Relaxed point defects in RaSi5GeN8 (Pmn21)

Each is one defect in a periodic cell, named by the atoms that it adds and removes. Nearby atoms may have rearranged, and its site needn't be the most stable one. Unless it was free, the lattice is the bulk crystal's, which may come from another functional.

B in place of one Si atom (BGe8N64Ra8Si39, charge -1), loosely relaxed in r2SCAN:
120
Lattice="8.0539 -9.4549 0 8.0539 9.4549 0 8.0539 0 9.7913" pbc="T T T"
Si 4.032 -3.718 0.592
Si 12.075 -3.719 0.591
Ra 8.054 -2.332 0.632
Ge 4.021 -1.275 0.57
Ge 12.085 -1.275 0.569
Si 1.598 0.843 0.592
Si 6.445 0.833 0.581
Si 9.662 0.833 0.58
Si 14.508 0.842 0.592
Si 6.455 3.887 0.613
Si 9.651 3.887 0.613
Ra 8.055 7.167 0.647
Si 6.486 -5.574 0.681
Si 9.62 -5.575 0.68
N 10.302 -7.086 0.836
N 13.858 2.369 0.836
N 5.83 2.368 0.852
N 10.276 2.368 0.85
N 2.521 -0.439 1.342
N 5.518 -0.426 1.345
N 10.588 -0.427 1.344
N 13.585 -0.44 1.342
N 8.053 0.648 1.251
N 16.107 0.694 1.256
N 5.458 -4.318 1.364
N 10.649 -4.319 1.364
N 13.501 -4.335 1.364
N 8.053 4.135 1.358
N 10.66 5.12 1.364
N 8.053 -5.319 1.49
B 8.054 -5.511 3.029
Si 5.63 -0.837 3.028
Si 10.475 -0.838 3.027
Si 13.701 -0.833 3.031
Ge 8.054 1.268 3.018
Ge 16.107 1.442 3.029
Si 8.053 3.713 3.042
Si 10.458 8.622 3.031
Ra 12.042 -7.155 3.081
Si 10.434 -3.902 3.063
Si 13.66 -3.9 3.067
Ra 12.116 2.3 3.08
Si 10.501 5.555 3.067
Si 13.727 5.553 3.063
N 6.261 -2.363 3.293
N 9.845 -2.363 3.294
N 14.293 -2.384 3.303
N 9.867 7.07 3.304
N 4.024 -0.659 3.697
N 12.081 -0.659 3.697
N 9.369 -5.11 3.756
N 14.677 -5.135 3.817
N 12.055 -4.152 3.806
N 6.555 0.428 3.793
N 9.551 0.427 3.793
N 14.618 0.42 3.783
N 17.596 0.42 3.783
N 9.483 4.321 3.816
N 14.792 4.345 3.757
N 12.106 5.303 3.806
Si 9.612 -5.572 5.441
Si 14.549 3.882 5.442
Si 14.508 -5.573 5.519
Si 12.069 -3.726 5.487
Ra 8.052 -2.328 5.506
Ra 16.106 -2.29 5.508
Ge 12.085 -1.277 5.462
Si 6.446 0.83 5.478
Si 9.661 0.83 5.478
Si 14.503 0.839 5.45
Si 17.71 0.839 5.451
Si 9.653 3.882 5.519
Si 12.092 5.729 5.487
Ge 12.075 8.179 5.463
N 13.881 2.379 5.71
N 18.333 2.379 5.71
N 13.881 -7.091 5.754
N 10.279 2.364 5.754
N 8.053 0.65 6.148
N 16.107 0.649 6.144
N 10.632 -4.335 6.236
N 5.522 -0.433 6.241
N 10.584 -0.433 6.241
N 13.576 -0.422 6.241
N 18.637 -0.422 6.241
N 16.108 4.128 6.246
N 13.528 5.12 6.236
N 16.108 -5.325 6.266
N 13.5 -4.34 6.268
N 10.661 5.114 6.269
Si 10.474 -3.9 7.943
Si 10.469 -0.845 7.924
Si 13.689 -0.842 7.921
Si 18.524 -0.843 7.921
Si 21.745 -0.845 7.924
Ge 8.053 1.261 7.92
Ge 16.107 1.262 7.905
Si 16.107 3.703 7.92
Si 13.687 5.555 7.943
Si 16.107 -5.746 7.956
Si 13.684 -3.901 7.973
Si 18.53 -3.901 7.973
Ra 12.09 2.311 7.964
Ra 20.126 2.311 7.961
N 9.849 -2.381 8.192
N 14.309 -2.377 8.19
N 17.904 -2.378 8.19
N 14.311 7.074 8.192
N 12.079 -0.662 8.592
N 20.134 -0.662 8.591
N 14.695 -5.128 8.744
N 17.519 -5.128 8.744
N 12.076 -4.139 8.697
N 9.548 0.415 8.695
N 14.61 0.422 8.69
N 17.604 0.422 8.689
N 22.665 0.415 8.695
N 14.683 4.316 8.703
N 17.532 4.316 8.702
N 12.085 5.316 8.696

B in place of one Si atom (BGe8N64Ra8Si39, charge +1), loosely relaxed in r2SCAN:
120
Lattice="8.0539 -9.4549 0 8.0539 9.4549 0 8.0539 0 9.7913" pbc="T T T"
Si 4.021 -3.725 0.596
Si 12.085 -3.725 0.595
Ra 8.055 -2.296 0.62
Ge 4.047 -1.287 0.559
Ge 12.06 -1.287 0.559
Si 1.655 0.83 0.56
Si 6.445 0.837 0.579
Si 9.663 0.837 0.579
Si 14.452 0.83 0.561
Si 6.454 3.879 0.619
Si 9.652 3.879 0.619
Ra 8.052 7.082 0.566
Si 6.482 -5.562 0.704
Si 9.627 -5.563 0.703
N 5.815 2.366 0.849
N 10.292 2.366 0.848
N 10.26 -7.09 0.862
N 13.902 2.366 0.861
N 16.108 0.611 1.212
N 8.054 0.664 1.247
N 2.544 -0.438 1.347
N 5.529 -0.431 1.344
N 10.578 -0.431 1.344
N 13.564 -0.438 1.347
N 5.442 -4.327 1.381
N 10.665 -4.327 1.381
N 13.511 -4.333 1.372
N 8.053 4.124 1.363
N 10.65 5.121 1.373
N 8.055 -5.291 1.551
B 8.053 -5.173 3.037
Si 13.616 -0.893 3.013
Si 5.656 -0.833 3.028
Si 10.451 -0.834 3.027
Ge 16.107 0.699 2.975
Ge 8.054 1.275 3.018
Si 8.054 3.707 3.049
Si 10.545 8.562 3.013
Ra 12.085 -7.145 3.073
Si 10.468 -3.884 3.067
Si 13.67 -3.91 3.076
Ra 12.077 2.305 3.074
Si 10.49 5.545 3.076
Si 13.693 5.571 3.067
N 6.265 -2.365 3.297
N 9.842 -2.366 3.298
N 14.296 -2.384 3.312
N 9.865 7.071 3.312
N 4.05 -0.659 3.708
N 12.057 -0.66 3.708
N 9.346 -5.069 3.766
N 14.681 -5.136 3.828
N 12.065 -4.152 3.819
N 6.561 0.435 3.795
N 9.547 0.435 3.794
N 14.57 0.382 3.809
N 17.644 0.382 3.809
N 9.48 4.319 3.829
N 14.814 4.385 3.767
N 12.096 5.303 3.818
Si 9.605 -5.551 5.456
Si 14.51 -5.579 5.531
Si 12.079 -3.73 5.503
Ra 8.054 -2.297 5.532
Ge 12.074 -1.281 5.475
Si 6.447 0.833 5.481
Si 9.661 0.832 5.48
Si 14.491 0.852 5.505
Si 17.723 0.852 5.505
Si 9.651 3.875 5.532
Si 14.555 3.904 5.457
Si 12.083 5.725 5.502
Ge 12.087 8.175 5.475
Ra 16.105 -2.35 5.583
N 13.881 2.393 5.67
N 18.333 2.393 5.667
N 13.874 -7.094 5.757
N 10.287 2.361 5.757
N 16.107 0.66 6.136
N 10.636 -4.336 6.242
N 5.527 -0.436 6.242
N 10.581 -0.437 6.242
N 13.573 -0.416 6.245
N 18.642 -0.416 6.245
N 8.054 0.655 6.152
N 13.525 5.12 6.243
N 16.107 -5.329 6.283
N 13.506 -4.343 6.283
N 16.107 4.13 6.259
N 10.654 5.113 6.283
Si 10.48 -3.902 7.948
Si 10.474 -0.849 7.921
Si 13.689 -0.842 7.926
Si 18.526 -0.841 7.926
Si 21.741 -0.848 7.921
Ge 8.054 1.269 7.915
Ge 16.107 1.268 7.922
Si 16.107 3.709 7.935
Si 13.682 5.554 7.949
Si 16.107 -5.743 7.975
Si 13.685 -3.902 7.988
Si 18.529 -3.901 7.988
Ra 12.085 2.319 7.96
Ra 20.127 2.319 7.961
N 9.855 -2.383 8.192
N 14.31 -2.375 8.192
N 17.904 -2.375 8.191
N 14.307 7.073 8.192
N 12.082 -0.66 8.593
N 20.134 -0.659 8.592
N 12.076 -4.144 8.704
N 9.552 0.415 8.688
N 14.61 0.426 8.686
N 17.604 0.426 8.685
N 22.663 0.416 8.688
N 14.683 4.321 8.711
N 17.531 4.322 8.711
N 12.084 5.311 8.703
N 14.7 -5.121 8.773
N 17.514 -5.121 8.772

B in place of one Si atom (BGe8N64Ra8Si39, atomic moments summing to 0.7 μB), loosely relaxed in r2SCAN:
120
Lattice="8.0539 -9.4549 0 8.0539 9.4549 0 8.0539 0 9.7913" pbc="T T T"
Si 4.023 -3.719 0.586
Si 12.083 -3.72 0.586
Ra 8.052 -2.293 0.614
Ge 4.03 -1.279 0.558
Ge 12.075 -1.279 0.559
Si 1.615 0.83 0.571
Si 6.443 0.835 0.575
Si 9.661 0.834 0.576
Si 14.489 0.831 0.572
Si 6.453 3.879 0.61
Si 9.652 3.88 0.61
Ra 8.052 7.13 0.62
Si 6.479 -5.563 0.69
Si 9.627 -5.564 0.689
N 5.817 2.365 0.844
N 10.287 2.365 0.842
N 10.263 -7.089 0.853
N 13.896 2.367 0.853
N 16.106 0.628 1.228
N 8.052 0.656 1.244
N 2.532 -0.439 1.338
N 5.521 -0.429 1.339
N 10.583 -0.43 1.339
N 13.573 -0.438 1.338
N 5.446 -4.321 1.368
N 10.659 -4.322 1.369
N 13.505 -4.338 1.361
N 8.052 4.126 1.354
N 10.655 5.117 1.36
N 8.053 -5.282 1.529
B 8.053 -5.215 3.026
Si 13.671 -0.865 3.016
Si 5.638 -0.833 3.022
Si 10.466 -0.834 3.022
Ge 16.106 1.166 2.999
Ge 8.052 1.27 3.012
Si 8.053 3.705 3.039
Si 10.488 8.59 3.016
Ra 12.067 -7.159 3.066
Si 10.462 -3.883 3.058
Si 13.665 -3.912 3.064
Ra 12.089 2.296 3.066
Si 10.495 5.543 3.064
Si 13.697 5.573 3.058
N 6.261 -2.36 3.29
N 9.844 -2.361 3.291
N 14.293 -2.393 3.296
N 9.866 7.061 3.296
N 4.031 -0.661 3.694
N 12.073 -0.662 3.694
N 9.348 -5.067 3.756
N 14.677 -5.142 3.816
N 12.06 -4.157 3.808
N 6.554 0.433 3.789
N 9.549 0.432 3.789
N 14.605 0.375 3.798
N 17.607 0.374 3.799
N 9.482 4.313 3.816
N 14.81 4.389 3.757
N 12.1 5.298 3.808
Si 9.606 -5.556 5.445
Si 14.553 3.899 5.446
Si 14.509 -5.577 5.52
Si 12.074 -3.729 5.491
Ra 8.05 -2.304 5.518
Ra 16.107 -2.313 5.515
Ge 12.079 -1.276 5.461
Si 6.444 0.832 5.475
Si 9.66 0.832 5.475
Si 14.498 0.843 5.464
Si 17.715 0.843 5.464
Si 9.65 3.878 5.52
Si 12.084 5.727 5.491
Ge 12.079 8.179 5.461
N 13.882 2.391 5.667
N 18.33 2.39 5.667
N 13.875 -7.092 5.753
N 10.284 2.362 5.753
N 8.052 0.654 6.143
N 16.106 0.661 6.139
N 10.632 -4.333 6.235
N 5.525 -0.438 6.235
N 10.579 -0.438 6.235
N 13.569 -0.413 6.24
N 18.643 -0.413 6.24
N 16.107 4.132 6.249
N 13.526 5.122 6.235
N 16.107 -5.326 6.27
N 13.502 -4.344 6.271
N 10.657 5.111 6.272
Si 10.475 -3.899 7.942
Si 10.468 -0.847 7.917
Si 13.686 -0.84 7.918
Si 18.526 -0.84 7.918
Si 21.744 -0.847 7.917
Ge 8.052 1.267 7.911
Ge 16.106 1.265 7.91
Si 16.106 3.706 7.925
Si 13.684 5.556 7.942
Si 16.107 -5.744 7.961
Si 13.685 -3.9 7.974
Si 18.528 -3.899 7.975
Ra 12.085 2.31 7.957
Ra 20.132 2.31 7.953
N 9.848 -2.381 8.19
N 14.309 -2.374 8.183
N 17.903 -2.373 8.184
N 14.31 7.074 8.19
N 12.078 -0.66 8.586
N 20.135 -0.66 8.586
N 12.076 -4.141 8.694
N 9.549 0.418 8.683
N 14.609 0.424 8.683
N 17.604 0.424 8.684
N 22.663 0.419 8.683
N 14.68 4.317 8.701
N 17.533 4.316 8.7
N 12.083 5.314 8.694
N 14.7 -5.12 8.758
N 17.514 -5.12 8.757

B in place of one Si atom (BGe8N64Ra8Si39, charge +3), loosely relaxed in r2SCAN:
120
Lattice="8.0539 -9.4549 0 8.0539 9.4549 0 8.0539 0 9.7913" pbc="T T T"
N 2.034 -0.054 0.095
Ge 4.313 -1.49 0.496
B 9.264 -8.299 0.644
Si 6.447 -5.574 0.621
Si 9.592 -5.546 0.589
Si 4.034 -3.836 0.587
Si 12.076 -3.735 0.594
Ra 8.106 -2.295 0.639
Ge 12.065 -1.276 0.56
Si 9.676 0.838 0.581
Si 14.46 0.841 0.552
Si 6.48 0.85 0.557
Si 6.438 3.872 0.606
Si 9.624 3.87 0.616
Ra 7.919 7.081 0.645
N 10.055 -7.17 0.655
N 5.79 2.355 0.808
N 13.849 2.372 0.814
N 10.291 2.372 0.851
N 2.672 -0.554 1.085
N 16.077 0.717 1.227
N 5.559 -0.425 1.329
N 13.586 -0.45 1.334
N 8.07 0.67 1.263
N 10.644 5.105 1.343
N 8.033 -5.301 1.362
N 5.446 -4.367 1.385
N 10.675 -4.425 1.375
N 13.498 -4.35 1.378
N 10.594 -0.416 1.365
N 8.03 4.109 1.365
Ra 12.043 -7.092 2.993
Si 8.028 -5.711 3.048
Si 13.685 -0.858 3.034
Si 5.637 -0.815 3.013
Si 10.477 -0.849 3.048
Ge 8.098 1.268 3.034
Ge 16.067 1.311 3.008
Si 10.469 5.59 3.014
Si 10.465 8.669 2.995
Si 10.474 -3.904 3.062
Si 13.658 -3.916 3.086
Ra 12.071 2.309 3.081
Si 8.043 3.7 3.052
Si 13.668 5.588 3.065
N 9.823 7.145 3.078
N 9.847 -2.387 3.264
N 14.302 -2.401 3.302
N 6.245 -2.344 3.293
N 4.007 -0.623 3.627
N 12.079 -0.65 3.736
N 17.628 0.495 3.707
N 14.62 -5.225 3.836
N 9.469 -5.136 3.805
N 12.059 -4.135 3.821
N 14.623 0.412 3.775
N 6.508 0.505 3.757
N 9.439 4.411 3.812
N 14.664 4.354 3.816
N 12.052 5.369 3.781
N 9.544 0.379 3.867
Si 6.464 0.754 5.438
Si 14.521 0.856 5.45
Si 17.746 0.873 5.431
Ge 12.054 8.191 5.421
Si 9.65 -5.564 5.505
Si 12.051 -3.705 5.499
Ra 8.066 -2.354 5.528
Ra 16.127 -2.258 5.498
Ge 12.097 -1.229 5.517
Si 14.5 3.892 5.503
Si 9.642 3.955 5.506
Si 12.085 5.762 5.469
Si 14.537 -5.537 5.56
Si 9.641 0.844 5.552
N 13.859 2.373 5.715
N 18.398 2.392 5.708
N 10.186 2.412 5.762
N 14.165 -7.134 6.062
N 16.138 0.706 6.1
N 5.49 -0.435 6.202
N 13.643 -0.434 6.221
N 18.623 -0.421 6.201
N 8.046 0.541 6.17
N 16.102 4.113 6.242
N 13.501 5.137 6.246
N 10.667 5.165 6.249
N 16.114 -5.153 6.258
N 13.466 -4.355 6.266
N 10.612 -4.292 6.266
N 10.635 -0.3 6.443
Ge 15.544 -7.812 7.583
Si 16.111 -5.552 7.926
Si 18.559 -3.848 7.945
Si 13.814 -0.846 7.883
Si 18.523 -0.826 7.9
Si 21.72 -0.849 7.894
Ge 16.146 1.287 7.886
Ra 12.105 2.319 7.91
Si 16.093 3.707 7.927
Si 13.675 5.573 7.947
Si 10.458 -3.909 7.974
Si 13.669 -3.883 7.952
Si 10.648 -0.961 8.042
Ra 20.028 2.314 8.03
N 14.372 -2.395 8.17
N 17.894 -2.351 8.177
N 14.314 7.09 8.165
N 9.848 -2.377 8.272
N 12.23 -0.754 8.595
N 20.128 -0.665 8.577
N 22.641 0.454 8.645
N 14.675 -5.088 8.727
N 17.538 -5.075 8.706
N 12.073 -4.154 8.687
N 14.679 0.419 8.675
N 17.632 0.45 8.677
N 14.672 4.33 8.701
N 17.517 4.313 8.708
N 12.083 5.326 8.696

B in place of one Si atom (BGe8N64Ra8Si39, charge +2, atomic moments summing to 0.7 μB), loosely relaxed in r2SCAN:
120
Lattice="8.0539 -9.4549 0 8.0539 9.4549 0 8.0539 0 9.7913" pbc="T T T"
Ge 4.255 -1.434 0.534
B 9.297 -8.313 0.585
Si 6.44 -5.566 0.625
Si 9.591 -5.553 0.598
Si 4.036 -3.791 0.594
Si 12.079 -3.735 0.595
Ra 8.084 -2.294 0.639
Ge 12.075 -1.272 0.563
Si 6.49 0.841 0.561
Si 9.684 0.843 0.584
Si 14.468 0.852 0.556
Si 6.451 3.877 0.605
Si 9.637 3.878 0.618
Ra 7.971 7.119 0.644
N 10.071 -7.157 0.658
N 5.809 2.354 0.803
N 13.835 2.38 0.809
N 10.3 2.377 0.854
N 2.623 -0.564 1.081
N 16.087 0.749 1.212
N 5.593 -0.441 1.328
N 13.588 -0.438 1.341
N 8.082 0.672 1.266
N 10.646 5.117 1.349
N 8.026 -5.291 1.365
N 5.446 -4.353 1.388
N 10.671 -4.413 1.374
N 13.499 -4.355 1.376
N 10.601 -0.412 1.369
N 8.04 4.108 1.367
Ra 12.002 -7.116 2.944
Si 10.441 8.646 2.92
Si 8.028 -5.715 3.047
Si 13.685 -0.853 3.041
Si 5.637 -0.823 3.009
Ge 8.096 1.265 3.04
Ge 16.079 1.315 2.992
Si 10.466 5.59 3.03
Si 10.477 -3.902 3.062
Si 13.663 -3.915 3.081
Si 10.48 -0.845 3.054
Ra 12.082 2.313 3.092
Si 8.049 3.698 3.054
Si 13.67 5.586 3.071
N 9.817 7.123 3.164
N 9.85 -2.383 3.268
N 14.299 -2.398 3.303
N 6.245 -2.349 3.319
N 3.995 -0.631 3.592
N 12.078 -0.647 3.749
N 17.622 0.474 3.692
N 14.628 -5.219 3.836
N 9.467 -5.13 3.803
N 12.065 -4.132 3.818
N 14.623 0.422 3.772
N 6.506 0.5 3.759
N 14.666 4.349 3.821
N 9.453 4.381 3.815
N 12.057 5.35 3.785
N 9.546 0.381 3.877
Si 6.456 0.752 5.438
Si 17.74 0.858 5.411
Ge 12.039 8.19 5.387
Si 9.655 -5.572 5.498
Si 12.052 -3.706 5.497
Ra 8.078 -2.351 5.546
Ra 16.142 -2.249 5.491
Ge 12.08 -1.22 5.542
Si 14.517 0.855 5.451
Si 9.646 3.948 5.513
Si 14.5 3.89 5.509
Si 12.087 5.761 5.468
Si 14.538 -5.536 5.559
Si 9.641 0.837 5.569
N 13.857 2.372 5.727
N 18.393 2.378 5.69
N 10.182 2.406 5.783
N 14.165 -7.133 6.061
N 16.136 0.702 6.097
N 5.475 -0.437 6.194
N 13.635 -0.43 6.229
N 18.623 -0.423 6.195
N 8.038 0.538 6.172
N 16.108 4.109 6.242
N 13.509 5.144 6.248
N 16.116 -5.154 6.26
N 13.467 -4.355 6.265
N 10.623 -4.313 6.263
N 10.672 5.159 6.254
N 10.625 -0.298 6.473
Ge 15.541 -7.816 7.584
Si 16.111 -5.546 7.93
Si 18.561 -3.849 7.948
Si 13.808 -0.86 7.892
Si 18.527 -0.824 7.894
Si 21.714 -0.846 7.889
Ge 16.145 1.281 7.883
Ra 12.094 2.285 7.935
Si 16.101 3.704 7.927
Si 10.467 -3.907 7.968
Si 13.673 -3.876 7.952
Ra 20.022 2.321 8.023
Si 13.681 5.574 7.95
N 14.405 -2.401 8.143
Si 10.608 -0.933 8.11
N 9.839 -2.391 8.238
N 17.904 -2.349 8.179
N 14.312 7.096 8.168
N 12.231 -0.773 8.598
N 20.126 -0.66 8.58
N 22.631 0.459 8.645
N 14.671 -5.09 8.728
N 17.534 -5.065 8.713
N 12.079 -4.138 8.692
N 14.684 0.409 8.678
N 17.636 0.45 8.679
N 14.681 4.332 8.7
N 17.532 4.302 8.703
N 12.087 5.325 8.698
N 10.009 -0.079 9.771
